Relaxed surfaces of OHf5Mo3 (P4/mmm)

Miller indices refer to the conventional cell with roughly a = 3.2 Å, c = 14.4 Å. A slab's termination, or an adsorbate's site, needn't be the most stable one. Unless it was free, the lattice is the bulk crystal's, which may come from another functional.

A (111) slab (50 Hf, 30 Mo and 10 O atoms), relaxed in PBEsol with the first 34 atoms held:
90
Lattice="9.2915 0 0 2.3229 14.2553 0 0 0 26.4592" pbc="T T F"
Hf 2.323 8.188 11.207
Hf 6.969 8.188 11.207
Mo 4.646 9.834 11.479
Mo 9.292 9.834 11.479
Hf 2.323 11.323 11.724
Hf 6.969 11.323 11.724
O 2.323 13.498 12.084
Hf 4.646 13.498 12.084
O 6.969 13.498 12.084
Hf 9.292 13.498 12.084
Hf 4.646 1.418 12.443
Hf 9.292 1.418 12.443
Mo 2.323 2.907 12.689
Mo 6.969 2.907 12.689
Hf 4.646 4.553 12.961
Hf 9.292 4.553 12.961
Mo 2.323 6.181 13.23
Mo 6.969 6.181 13.23
Hf 4.646 7.81 13.498
Hf 9.292 7.81 13.498
Mo 2.323 9.456 13.77
Mo 6.969 9.456 13.77
Hf 4.646 10.945 14.016
Hf 9.292 10.945 14.016
Hf 2.323 13.12 14.376
O 4.646 13.12 14.376
Hf 6.969 13.12 14.376
O 9.292 13.12 14.376
Hf 2.323 1.039 14.735
Hf 6.969 1.039 14.735
Mo 4.646 2.528 14.981
Mo 9.292 2.528 14.981
Hf 2.323 4.175 15.253
Hf 6.969 4.175 15.253
Hf 6.972 0.382 7.734
O 8.995 0.265 7.806
Hf 4.526 2.283 7.92
Hf 9.493 2.274 7.879
Mo 6.987 3.342 8.069
Mo 2.381 4.15 8.264
Hf 4.874 5.328 8.398
Hf 9.1 5.309 8.384
Mo 2.3 6.706 8.727
Mo 6.974 7.059 8.794
Hf 4.587 8.561 8.957
Hf 9.347 8.561 8.956
Mo 6.958 10.081 9.187
Mo 2.317 10.238 9.245
Hf 9.236 11.675 9.43
Hf 4.661 11.691 9.458
O 4.626 13.83 9.813
Hf 2.326 13.867 9.805
O 9.32 13.88 9.797
Hf 6.973 13.905 9.852
Hf 2.345 1.777 10.094
Hf 6.956 1.809 10.263
Mo 4.653 3.32 10.373
Mo 9.309 3.283 10.352
Hf 6.981 4.923 10.69
Hf 2.328 4.931 10.792
Mo 4.66 6.587 10.887
Mo 9.281 6.573 10.882
Mo 4.636 5.789 15.584
Mo 9.306 5.779 15.576
Hf 6.974 7.435 15.669
Hf 2.336 7.444 15.769
Mo 9.297 9.048 16.087
Mo 4.665 9.085 16.11
Hf 2.303 10.556 16.196
Hf 6.992 10.589 16.364
Hf 4.64 12.717 16.63
Hf 9.285 12.75 16.623
O 6.94 12.793 16.645
O 2.339 12.74 16.666
Hf 4.613 0.673 17.001
Hf 9.281 0.691 17.031
Mo 6.958 2.1 17.239
Mo 2.308 2.297 17.252
Hf 4.711 3.793 17.503
Hf 9.221 3.807 17.501
Mo 2.335 5.306 17.662
Mo 6.94 5.652 17.718
Hf 9.519 7.039 18.058
Hf 4.459 7.059 18.076
Mo 7.028 8.223 18.195
Mo 2.343 9.028 18.394
Hf 9.168 10.087 18.54
Hf 4.85 10.093 18.587
O 4.349 12.101 18.648
Hf 2.327 11.98 18.727

A (111) slab (25 Hf, 15 Mo and 5 O atoms), relaxed in PBEsol with the first 17 atoms held:
45
Lattice="4.6458 0 0 2.3229 14.2553 0 0 0 26.2133" pbc="T T F"
Hf 4.646 10.945 11.119
Hf 2.323 13.12 11.479
O 4.646 13.12 11.479
Hf 2.323 1.039 11.838
Mo 4.646 2.528 12.084
Hf 2.323 4.175 12.356
Mo 4.646 5.803 12.624
Hf 2.323 7.431 12.893
Mo 4.646 9.077 13.165
Hf 2.323 10.566 13.411
O 2.323 12.741 13.77
Hf 4.646 12.741 13.77
Hf 4.646 0.661 14.13
Mo 2.323 2.15 14.376
Hf 4.646 3.796 14.647
Mo 2.323 5.424 14.916
Hf 4.646 7.052 15.185
Mo 4.646 3.569 7.907
Hf 2.323 5.076 7.865
Mo 4.646 6.491 8.172
Hf 2.323 8.239 8.379
Mo 4.646 9.792 8.633
Hf 2.323 11.361 8.854
O 2.323 13.506 9.111
Hf 4.646 13.458 9.374
Hf 4.646 1.369 9.539
Mo 2.323 2.95 9.554
Hf 4.646 4.601 10.227
Mo 2.323 6.228 10.347
Hf 4.646 7.839 10.622
Mo 2.323 9.475 10.864
Mo 2.323 8.678 15.481
Hf 4.646 10.166 15.713
O 4.646 12.406 15.901
Hf 2.323 12.354 16.058
Hf 2.323 0.31 16.506
Mo 4.646 1.941 16.685
Hf 2.323 3.43 16.939
Mo 4.646 5.013 17.13
Hf 2.323 6.666 17.42
Mo 4.646 8.249 17.681
Hf 2.323 9.842 17.947
Hf 4.646 11.986 18.06
O 2.323 11.985 18.42
Hf 2.323 14.142 18.479

A (113) slab (50 Hf, 30 Mo and 10 O atoms), relaxed in PBEsol with the first 32 atoms held:
90
Lattice="9.2915 0 0 2.3229 15.6965 0 0 0 25.5312" pbc="T T F"
Hf 2.323 3.791 10.992
Hf 6.969 3.791 10.992
Mo 2.323 9.275 11.117
Mo 6.969 9.275 11.117
Mo 4.646 5.27 11.725
Mo 9.292 5.27 11.725
Hf 2.323 15.609 11.663
Hf 6.969 15.609 11.663
Hf 4.646 10.627 11.787
Hf 9.292 10.627 11.787
Mo 2.323 1.265 12.333
Mo 6.969 1.265 12.333
Hf 2.323 6.749 12.458
Hf 6.969 6.749 12.458
Hf 2.323 12.603 12.766
O 4.646 12.603 12.766
Hf 6.969 12.603 12.766
O 9.292 12.603 12.766
Hf 4.646 2.76 13.074
Hf 9.292 2.76 13.074
Mo 4.646 8.244 13.198
Mo 9.292 8.244 13.198
Hf 4.646 14.578 13.744
Hf 9.292 14.578 13.744
Mo 2.323 4.239 13.806
Mo 6.969 4.239 13.806
Hf 2.323 9.596 13.868
Hf 6.969 9.596 13.868
Mo 4.646 0.234 14.414
Mo 9.292 0.234 14.414
Hf 4.646 5.717 14.539
Hf 9.292 5.717 14.539
Hf 4.646 2.255 7.628
Hf 9.289 2.168 7.661
Mo 9.298 7.892 7.846
Mo 2.345 3.583 8.284
Mo 6.946 3.558 8.262
Hf 2.589 8.716 8.427
Hf 6.701 8.707 8.427
O 9.25 14.63 8.671
Mo 9.286 9.974 8.82
Hf 7.119 14.567 8.795
Hf 11.333 14.633 8.796
Hf 9.282 4.942 8.91
Hf 4.656 5.001 8.917
O 4.941 14.669 8.859
Mo 4.64 10.497 9.141
Hf 2.318 0.936 9.491
Hf 6.93 0.984 9.543
Mo 2.271 6.269 9.638
Mo 7.021 6.289 9.65
Hf 2.241 11.59 9.688
Hf 7.036 11.57 9.709
Mo 4.632 2.34 10.224
Mo 9.29 2.317 10.22
Hf 4.642 7.779 10.456
Hf 9.294 7.758 10.502
Hf 4.624 13.504 10.53
O 2.357 13.571 10.737
O 6.937 13.573 10.739
Hf 9.301 13.644 10.679
O 2.289 11.634 14.794
O 7 11.632 14.792
Hf 4.637 11.561 14.852
Hf 2.32 1.751 15.029
Hf 9.313 11.701 15.002
Hf 6.973 1.73 15.076
Mo 2.325 7.192 15.311
Mo 6.982 7.169 15.307
Hf 2.405 13.615 15.843
Hf 6.901 13.636 15.823
Mo 4.593 3.22 15.882
Mo 9.344 3.24 15.894
Hf 4.684 8.524 15.989
Hf 9.296 8.573 16.041
Mo 9.297 14.708 16.39
Hf 6.958 4.508 16.614
Hf 2.332 4.567 16.621
O 8.997 10.537 16.673
Hf 2.604 10.572 16.735
Hf 6.818 10.639 16.736
Mo 4.652 15.231 16.712
O 4.687 10.575 16.86
Hf 4.913 0.802 17.104
Hf 9.025 0.792 17.104
Mo 9.269 5.926 17.248
Mo 4.669 5.95 17.269
Mo 2.316 1.616 17.685
Hf 2.325 7.341 17.871
Hf 6.968 7.254 17.903

A (001) slab (5 Hf, 3 Mo and 1 O atoms), relaxed in PBEsol with the first 3 atoms held:
9
Lattice="3.2851 0 0 0 3.2851 0 0 0 26.8604" pbc="T T F"
Mo 1.643 1.643 11.213
Hf 0 0 12.882
Mo 1.643 1.643 14.532
O 0 0 7.342
Hf 1.643 1.643 7.69
Hf 0 0 9.698
Hf 0 0 16.198
Mo 1.643 1.643 17.888
Hf 0 0 19.338
